Relaxed structures: amorphous Y82Zr11Mg7 oxynitride with 28% N

A learned potential made each cell by melting and quenching, and DFT then relaxed it at 0 K.

A cell of the glass, with its volume free (Mg3N16O40Y34Zr5), relaxed in r2SCAN+rVV10:
98
Lattice="11.1879 0 0 0 11.1879 0 0 0 11.1879" pbc="T T T"
O 7.84 0.336 0.211
Y 5.858 3.701 0.154
Zr 0.215 8.2 0.152
O 2.484 1.598 0.274
Y 2.817 5.95 0.43
Zr 5.502 8.429 0.419
O 10.826 1.309 0.691
Y 8.524 9.447 0.916
O 7.319 2.649 1.323
O 9.674 4.306 1.294
Zr 1.508 0.062 1.393
O 1.5 4.371 1.396
O 4.319 4.628 1.442
O 1.287 7.054 1.601
O 4.157 7.436 1.6
O 7.063 5.728 1.693
N 9.654 7.54 1.748
O 4.802 1.449 1.78
O 6.359 9.615 1.776
O 3.232 10.281 1.868
Y 3.061 2.934 2.142
O 0.414 9.674 2.096
Y 6.847 0.685 2.261
Y 11.095 5.489 2.502
Y 8.048 3.981 2.83
Mg 8.11 6.89 2.916
O 8.734 10.47 2.941
N 1.502 1.286 3.035
Y 5.188 5.977 2.983
Y 2.55 8.331 2.976
Y 10.285 0.96 3.086
Y 3.826 0.323 3.738
Y 10.308 8.966 3.786
N 8.799 2.281 4.059
O 9.041 5.579 4.073
O 3.484 2.84 4.229
O 6.631 7.426 4.162
O 6.224 4.383 4.34
O 0.587 4.437 4.375
N 3.484 6.456 4.41
N 5.953 0.363 4.46
O 0.912 8.091 4.613
O 3.524 9.445 4.644
Y 6.965 9.56 4.769
O 11.001 10.89 4.814
Y 1.547 2.274 5.165
Y 6.921 2.248 5.347
Y 9.91 4.043 5.602
O 8.936 9.137 5.633
Y 4.226 4.325 5.654
Y 1.363 6.111 5.696
O 2.781 0.574 5.834
Zr 4.272 7.786 5.829
Y 7.27 5.868 5.902
Y 1.555 9.855 6.024
O 10.81 2.154 6.382
Y 9.651 0.063 6.562
O 5.698 9.228 6.646
N 7.928 3.877 6.796
Y 4.859 0.239 6.887
N 5.257 6.262 6.945
N 4.909 2.669 6.978
N 2.42 4.492 7.04
N 10.632 5.925 6.988
N 2.755 7.891 7.215
N 7.091 0.981 7.374
N 11.167 9.983 7.623
Y 9.759 8.063 7.727
O 7.994 6.657 7.863
Zr 6.535 2.862 8.221
Mg 10.662 2.517 8.268
Mg 8.782 4.875 8.392
Y 3.562 5.974 8.374
O 8.095 9.319 8.407
Y 3.126 2.599 8.537
Y 6.415 7.906 8.509
O 3.465 11.166 8.645
Y 0.508 5.566 8.898
O 9.466 1.089 9.014
O 1.115 1.854 9.049
Y 3.008 9.041 9.231
Y 7.534 11.092 9.275
Y 0.121 11.08 9.536
N 10.383 3.978 9.631
N 5.18 2.239 9.817
N 7.483 4.2 9.923
O 2.571 4.437 9.915
O 4.53 7.3 9.943
O 10.274 7.01 9.973
O 1.744 7.212 10.054
O 5.312 9.833 10.137
O 10.119 9.638 10.709
O 1.592 9.85 10.744
Y 4.333 0.555 10.914
O 7.259 7.838 10.864
Y 8.929 2.464 10.96
Y 0.829 3.056 10.97
Y 8.636 5.962 11.159

A cell of the glass, with its volume free (Mg3N16O41Y36Zr4), relaxed in r2SCAN+rVV10:
100
Lattice="11.4554 0 0 0 11.4554 0 0 0 11.4554" pbc="T T T"
Y 9.424 3.826 0.043
O 10.86 7.739 0.03
Y 7.023 1.474 0.12
N 10.967 1.743 0.121
N 7.562 8.334 0.282
Y 0.576 5.77 0.453
N 1.842 3.863 0.704
Y 3.707 2.729 1.133
O 4.531 4.883 1.142
Y 3.12 11.076 1.12
Y 6.177 9.57 1.645
O 7.28 0.016 1.697
N 8.038 2.744 1.67
O 10.167 5.159 1.672
Y 0.555 9.008 1.694
O 10.119 10.13 1.666
Mg 0.735 2.274 1.84
Y 9.603 0.748 1.876
Y 8.7 6.941 1.858
O 1.365 6.997 2.174
Y 6.228 4.296 2.439
O 2.473 1.572 2.489
Y 3.277 5.954 2.604
O 4.598 7.826 2.715
O 5.166 2.393 2.863
O 1.779 10.291 2.939
O 4.657 10.891 2.932
O 10.314 7.91 3.141
O 7.469 8.622 3.307
N 10.822 2.164 3.373
Y 9.252 3.81 3.385
N 7.698 5.66 3.493
Y 6.807 1.015 3.573
O 8.713 11.343 3.946
O 1.835 5.097 4.04
O 4.822 5.243 4.019
Y 3.482 9.275 3.976
Y 0.328 6.658 4.213
Zr 9.269 9.342 4.164
Y 3.692 1.145 4.31
Y 6.041 7.18 4.329
Y 0.812 3.393 4.761
O 8.01 2.472 4.928
O 1.665 8.275 4.899
O 10.419 4.962 4.953
Mg 1.077 10.675 4.956
Y 10.044 0.952 5.357
O 5.647 0.688 5.476
N 10.613 10.186 5.548
O 2.998 10.849 5.461
O 0.809 1.23 5.732
O 3.015 2.849 5.687
Y 8.435 5.839 5.825
O 8.862 7.973 5.765
O 4.561 8.511 5.825
Y 4.415 4.594 6.144
O 6.245 6.083 6.283
Y 6.99 1.728 6.84
Zr 2.256 7.969 6.841
O 0.501 3.753 6.97
Y 4.454 10.41 7.142
N 3.222 6.193 7.162
Zr 1.87 2.137 7.328
O 9.246 1.499 7.43
Y 10.129 8.917 7.359
Mg 5.115 7.173 7.495
N 0.404 7.393 7.632
O 5.628 3.189 7.698
O 8.437 4.832 7.792
O 3.071 0.632 8
Y 10.08 3.551 8.102
Y 1.4 5.35 8.314
O 5.965 0.388 8.356
N 2.607 9.322 8.418
N 5.549 8.7 8.734
O 0.476 1.529 8.793
N 2.694 3.424 8.937
O 8.62 8.782 9.033
Y 4.396 1.811 9.24
Y 6.892 4.193 9.289
O 10.992 10.231 9.348
O 5.497 5.905 9.402
Y 1.684 11.106 9.536
Y 9.947 0.822 9.565
Y 6.633 10.257 9.7
Y 0.772 8.223 9.792
O 8.413 2.619 9.865
N 11.212 4.366 9.947
Y 7.301 7.224 9.872
Y 3.833 8.596 10.209
N 2.218 6.554 10.343
Y 3.8 5.039 10.429
Zr 1.062 2.828 10.503
O 8.397 11.363 10.715
O 5.428 2.907 10.837
O 7.939 5.353 10.934
O 2.816 1.269 10.968
Y 9.413 9.41 11.111
N 1.893 9.676 11.324
N 4.975 10.421 11.264

A cell of the glass, with its volume free (Mg3N16O43Y36Zr5), relaxed in r2SCAN+rVV10:
103
Lattice="11.4794 0 0 0 11.4794 0 0 0 11.4794" pbc="T T T"
Y 0.382 2.229 0.445
N 3.965 9.815 0.551
O 10.42 9.271 0.698
N 0.719 0.008 0.81
Y 8.91 4.414 0.926
O 10.28 6.138 0.917
Y 6.175 9.581 0.908
Y 5.655 5.797 0.98
Y 7.652 1.133 1.056
O 2.808 2.017 1.131
Mg 9.188 7.801 1.166
N 3 5.794 1.648
Y 2.755 11.338 1.699
Y 2.967 8.027 2.038
Y 0.65 5.278 2.125
O 5.365 7.741 2.104
Zr 11.072 10.578 2.124
O 11.016 3.415 2.161
N 9.442 0.303 2.303
O 7.486 5.66 2.34
O 8.093 2.912 2.362
O 5.048 4.164 2.419
N 6.385 11.243 2.432
O 8.712 8.501 2.958
Y 3.567 2.69 3.079
O 1.449 9.857 3.057
Mg 3.845 5.492 3.526
Y 9.881 2.059 3.567
N 3.165 0.629 3.728
Y 6.749 3.919 3.709
O 0.106 6.681 3.693
Y 6.91 7.38 3.681
Y 8.134 10.569 3.696
O 2.976 7.13 4.084
O 2.362 4.138 4.211
Y 5.109 11.389 4.426
N 0.08 0.827 4.561
O 5.546 5.851 4.706
O 5.377 2.32 4.793
Y 9.977 7.706 4.804
O 6.297 9.29 4.86
Zr 1.708 10.978 4.9
O 8.523 0.929 5.025
Y 1.312 5.962 5.412
O 8.146 6.74 5.429
O 11.147 4.238 5.522
O 3.619 9.992 5.547
O 7.898 3.867 5.643
Y 4.239 7.89 5.615
O 9.117 9.651 5.564
Y 1.021 2.615 5.68
Y 10.197 11.376 6.334
Y 7.254 1.834 6.477
Zr 6.717 5.532 6.545
O 2.438 0.975 6.585
O 11.022 7.052 6.588
N 0.676 10.319 6.634
O 5.659 0.267 6.671
Y 4.136 2.467 6.824
N 2.639 7.139 6.863
Y 7.269 9.61 6.901
Y 9.665 4.119 7.112
O 2.415 3.875 7.202
O 5.579 7.032 7.351
N 5.5 4.088 7.499
Y 3.844 10.709 7.594
N 11.07 2.138 7.652
Y 0.964 8.379 7.703
Y 3.754 5.673 8.118
Mg 9.647 7.012 8.109
N 8.236 11.388 8.056
O 7.957 5.661 8.166
O 8.113 2.801 8.278
Y 1.11 0.496 8.42
O 8.21 8.377 8.362
O 4.215 1.155 8.765
O 10.596 5.149 8.83
Y 0.958 3.874 8.922
N 5.31 9.609 8.999
O 2.248 9.972 9.131
O 1.813 5.859 9.242
Y 6.305 0.177 9.35
Y 9.523 1.471 9.272
N 10.856 8.256 9.399
Y 6.602 3.825 9.474
Y 6.691 7.28 9.5
O 10.862 11.22 9.606
Y 9.082 9.665 9.912
O 1.604 2.047 9.968
O 4.119 4.258 10.221
Zr 3.726 8.822 10.287
Y 11.402 6.448 10.477
N 4.619 6.922 10.47
Y 3.8 2.23 10.656
O 6.135 2.01 10.756
Y 0.628 9.658 10.781
O 7.241 5.18 11.03
O 7.545 11 11.032
Zr 2.833 5.821 11.121
O 9.596 2.524 11.23
N 1.907 7.772 11.314
O 7.727 8.192 11.299
O 1.001 4.485 11.364

A cell of the glass, with its volume free (Mg3N16O40Y34Zr5), relaxed in r2SCAN+rVV10:
98
Lattice="11.406 0 0 0 11.406 0 0 0 11.406" pbc="T T T"
O 10.791 9.768 0.135
O 4.241 2.22 0.251
Y 6.497 5.465 0.259
N 8.499 0.89 0.44
O 1.922 8.19 0.546
N 4.318 5.229 0.598
Y 9.027 8.215 0.565
Y 9.381 3.125 0.745
O 7.17 3.544 0.856
O 4.008 10.813 0.908
N 0.2 2.287 1.025
Y 0.517 6.535 1.162
O 4.85 8.045 1.226
Y 0.053 0.151 1.379
O 10.57 4.906 1.502
O 7.756 6.621 1.584
N 7.504 9.527 1.765
O 6.071 1.022 2.007
Y 3.731 1.252 2.212
Y 3.048 9.383 2.213
Zr 7.977 11.374 2.263
O 10.555 7.545 2.577
N 1.795 11.235 2.656
Y 0.642 3.573 2.752
Y 3.894 5.229 2.753
O 1.717 5.721 2.751
Y 6.352 8.008 2.905
O 2.816 3.221 2.971
O 9.989 11.147 2.973
O 9.022 3.307 3.06
Y 9.23 5.649 3.059
Y 6.941 2.737 3.171
O 4.809 9.54 3.826
Y 10.985 9.32 3.927
N 5.465 4.09 3.987
O 4.776 6.852 4.087
N 7.588 0.753 4.345
O 0.301 2.161 4.365
N 1.736 8.716 4.449
O 3.933 1.109 4.465
O 7.97 6.77 4.504
O 10.75 5.073 4.649
Y 1.008 6.523 4.622
Y 9.769 1.17 4.845
Y 1.744 0.413 4.857
Y 5.625 11.225 4.89
Mg 3.758 8.289 4.956
Y 3.697 3.286 5.157
Y 6.317 5.664 5.316
N 10.95 10.753 5.762
N 2.282 5.174 5.878
O 10.617 7.824 5.923
Y 0.457 3.685 6.138
Mg 9.483 5.933 6.105
O 2.047 2.152 6.394
Y 1.195 8.981 6.737
O 10.417 2.145 6.872
N 7.759 4.664 6.887
O 3.338 8.301 6.854
Y 9.378 9.522 7.022
O 4.999 11.353 6.961
O 4.815 3.147 7.07
O 2.129 10.955 7.132
O 5.452 6.197 7.243
O 7.2 9.419 7.171
O 10.625 5.026 7.487
Y 3.319 6.214 7.608
Y 0.122 0.443 7.826
Y 3.539 1.529 7.806
O 9.069 0.06 8.13
Y 6.811 0.173 8.127
Y 9.122 3.301 8.182
Zr 6.177 4.34 8.154
Y 3.972 9.808 8.39
O 11.145 9.547 8.502
Y 6.796 7.7 8.666
O 7.061 2.538 9.006
O 1.704 7.313 9.062
O 4.125 4.87 9.219
Y 11.37 5.621 9.429
O 6.988 5.626 9.611
N 2.446 2.119 9.655
N 4.956 8.264 9.655
N 5.337 0.026 9.769
O 2.341 10.192 9.892
O 11.239 0.678 10.018
N 10.291 3.688 10.037
Zr 0.807 8.934 10.21
N 7.948 9.033 10.188
Y 9.329 10.92 10.255
Zr 0.528 2.521 10.474
Mg 3.451 0.419 10.698
Zr 3.355 3.848 10.731
O 10.807 7.227 10.748
O 1.507 4.751 10.838
Y 3.625 7.13 10.949
Y 6.371 1.726 11.196
Y 5.864 9.672 11.303

A cell of the glass, with its volume free (Mg3N16O43Y36Zr5), relaxed in r2SCAN+rVV10:
103
Lattice="11.4446 0 0 0 11.4446 0 0 0 11.4446" pbc="T T T"
O 3.792 4.259 0.063
O 6.418 6.949 0.538
O 4.572 10.018 0.608
N 10.269 11.122 0.616
Y 10.946 2.229 0.697
Y 5.678 3.143 0.75
Zr 8.319 6.229 0.95
O 8.498 8.458 1.157
Y 6.322 9.063 1.349
O 1.857 9.617 1.271
O 1.448 0.967 1.368
Mg 3.198 11.203 1.418
O 4.156 1.574 1.525
N 1.07 3.936 1.627
Y 2.762 5.527 1.551
O 7.226 4.614 1.718
N 10.202 6.393 1.842
Y 8.465 0.113 1.926
O 6.964 1.833 2.025
N 4.018 7.464 2.044
Y 5.693 6.069 2.633
N 9.963 1.816 2.745
Y 2.572 2.517 2.762
O 4.324 4.308 2.776
O 6.807 10.445 3.036
Y 11.419 11.403 2.985
Y 8.294 3.266 3.203
Y 11.354 5.144 3.154
Y 2.432 8.594 3.236
Y 9.096 8.122 3.265
O 3.783 10.648 3.346
Y 5.523 0.827 3.411
O 1.575 6.517 3.595
O 6.876 7.642 3.654
N 9.68 10.14 3.683
O 1.341 1.442 4.194
O 1.113 10.044 4.426
O 3.996 2.07 4.548
O 9.88 4.219 4.649
O 7.392 1.998 4.724
Mg 4.993 3.87 4.659
O 6.701 4.87 4.709
Y 5.45 9.107 4.66
Y 8.252 11.348 5.124
Y 2.721 11.4 5.104
O 9.222 6.976 5.169
Y 11.143 2.461 5.33
O 3.43 8.534 5.448
N 5.837 11.079 5.452
O 10.331 0.454 5.745
O 3.74 4.843 5.727
Y 2.256 6.353 5.837
Zr 7.358 6.478 5.833
Y 10.862 9.519 5.771
O 0.929 4.436 6.137
O 8.689 9.594 6.436
Y 10.359 5.575 6.519
O 0.208 7.482 6.543
Y 3.082 2.962 6.593
Y 7.717 3.129 6.585
O 6.082 7.898 6.621
O 1.09 1.736 7.03
O 5.487 2.77 7.015
O 3.517 0.621 7.059
Zr 5.644 0.62 7.137
N 8.099 5.439 7.405
N 9.946 3.081 7.488
N 7.785 0.825 7.553
O 0.384 10.292 7.69
Y 4.24 8.618 7.844
Y 10.325 0.798 7.885
O 2.653 6.936 7.946
Zr 7.71 10.021 8.103
N 5.647 10.403 8.434
Y 2.02 0.218 8.532
Y 0.664 3.41 8.479
Y 0.865 8.216 8.529
N 2.958 3.409 8.838
Mg 5.141 3.213 8.91
O 11.189 5.399 9.103
Y 9.165 4.384 9.287
O 2.497 9.457 9.299
O 9.287 10.877 9.283
O 5.642 4.984 9.38
O 8.039 8.574 9.432
Y 3.535 5.55 9.573
Y 6.778 6.764 9.611
O 4.7 7.611 9.738
N 0.575 1.582 9.923
Y 7.995 1.192 10.115
N 5.918 1.969 10.267
O 11.143 8.626 10.466
Y 5.211 11.302 10.465
O 3.025 0.305 10.569
N 8.891 6.108 10.583
O 9.202 2.821 10.865
Y 2.618 2.386 10.953
Zr 9.135 9.609 10.962
Y 11.192 6.497 11.142
O 2.029 6.575 11.094
Y 0.751 10.749 11.159
Y 3.303 8.414 11.341
N 7.378 10.766 11.391

A cell of the glass, with its volume free (Mg3N16O41Y36Zr4), relaxed in r2SCAN+rVV10:
100
Lattice="11.3825 0 0 0 11.3825 0 0 0 11.3825" pbc="T T T"
Y 2.326 1.481 0.143
O 9.921 2.568 0.162
O 10.342 6.289 0.223
Y 2.964 5.226 0.357
O 7.318 5.654 0.42
Y 2.59 8.987 0.395
N 6.579 11.014 0.429
N 6.433 2.797 0.545
O 9.611 8.953 0.626
N 3.719 10.867 0.885
O 7.017 8.332 0.995
N 4.132 7.689 1.247
O 0.561 0.664 1.414
O 0.662 8.638 1.401
Y 8.611 7.048 1.668
Y 10.55 10.465 1.941
Y 5.282 1.408 1.955
Y 5.503 9.471 2.046
N 3.17 2.042 2.113
Y 6.629 4.368 2.081
O 9.174 4.489 2.211
O 1.796 5.349 2.238
O 9.122 0.851 2.329
O 4.463 4.815 2.271
Y 10.499 2.524 2.395
Mg 1.857 0.624 2.884
Y 0.502 6.94 2.91
Y 3.829 6.684 3.238
Y 2.615 3.608 3.44
O 7.219 6.207 3.418
O 5.941 11.324 3.495
O 6.502 2.778 3.604
O 9.762 7.296 3.574
O 10.694 10.131 4.054
Y 7.99 1.276 4.244
N 0.97 1.991 4.199
N 5.13 8.376 4.262
Y 9.162 5.108 4.373
O 2.243 10.742 4.389
N 1.953 7.293 4.514
O 9.544 2.865 4.592
O 11.307 5.009 4.904
O 3.865 2.978 5.111
Zr 6.417 6.787 5.165
Y 9.345 8.901 5.265
Y 6.075 10.152 5.266
Y 3.309 0.966 5.393
O 4.781 5.658 5.459
Y 2.996 8.95 5.526
O 8.12 10.821 5.467
Y 5.858 3.604 5.551
Y 0.33 11.157 5.678
Y 0.104 3.025 5.895
N 7.604 5.258 6.156
O 7.09 1.905 6.322
Y 0.776 6.432 6.272
O 7.158 8.289 6.409
O 10.126 7.388 6.591
N 4.438 10.795 6.685
O 1.832 1.176 6.962
O 1.393 9.545 6.969
O 10.186 10.159 6.951
O 10.148 1.712 7.306
N 1.843 4.608 7.507
O 3.584 7.61 7.495
Y 3.964 5.454 7.602
Y 8.653 0.117 7.719
Y 8.511 3.474 7.684
O 4.865 3.379 7.811
Y 5.725 1.2 7.99
Mg 11.063 8.743 7.961
Y 8.315 6.862 8.077
Y 5.417 8.911 8.086
O 0.632 7.021 8.447
Y 2.671 2.642 8.537
Y 2.333 10.822 8.521
O 6.618 10.682 8.766
N 10.412 4.112 9.001
Mg 2.312 7.856 9.041
N 7.512 2.129 9.134
O 7.741 4.987 9.173
Zr 0.78 5.079 9.292
N 6.795 7.901 9.38
O 9.689 8.274 9.374
O 1.273 0.969 9.586
Y 10.717 1.83 9.614
N 4.094 1.186 9.664
O 3.839 9.331 9.7
O 1.1 9.304 9.847
O 9.327 0.003 9.886
Y 6.045 3.723 9.946
O 4.493 5.456 9.938
N 1.886 3.664 10.437
Y 7.999 9.486 10.514
Zr 4.929 10.957 10.625
O 1.736 6.789 10.739
Zr 11.096 8.006 10.852
Y 9.154 4.554 10.989
Y 5.768 6.984 11.072
Y 7.992 1.305 11.329
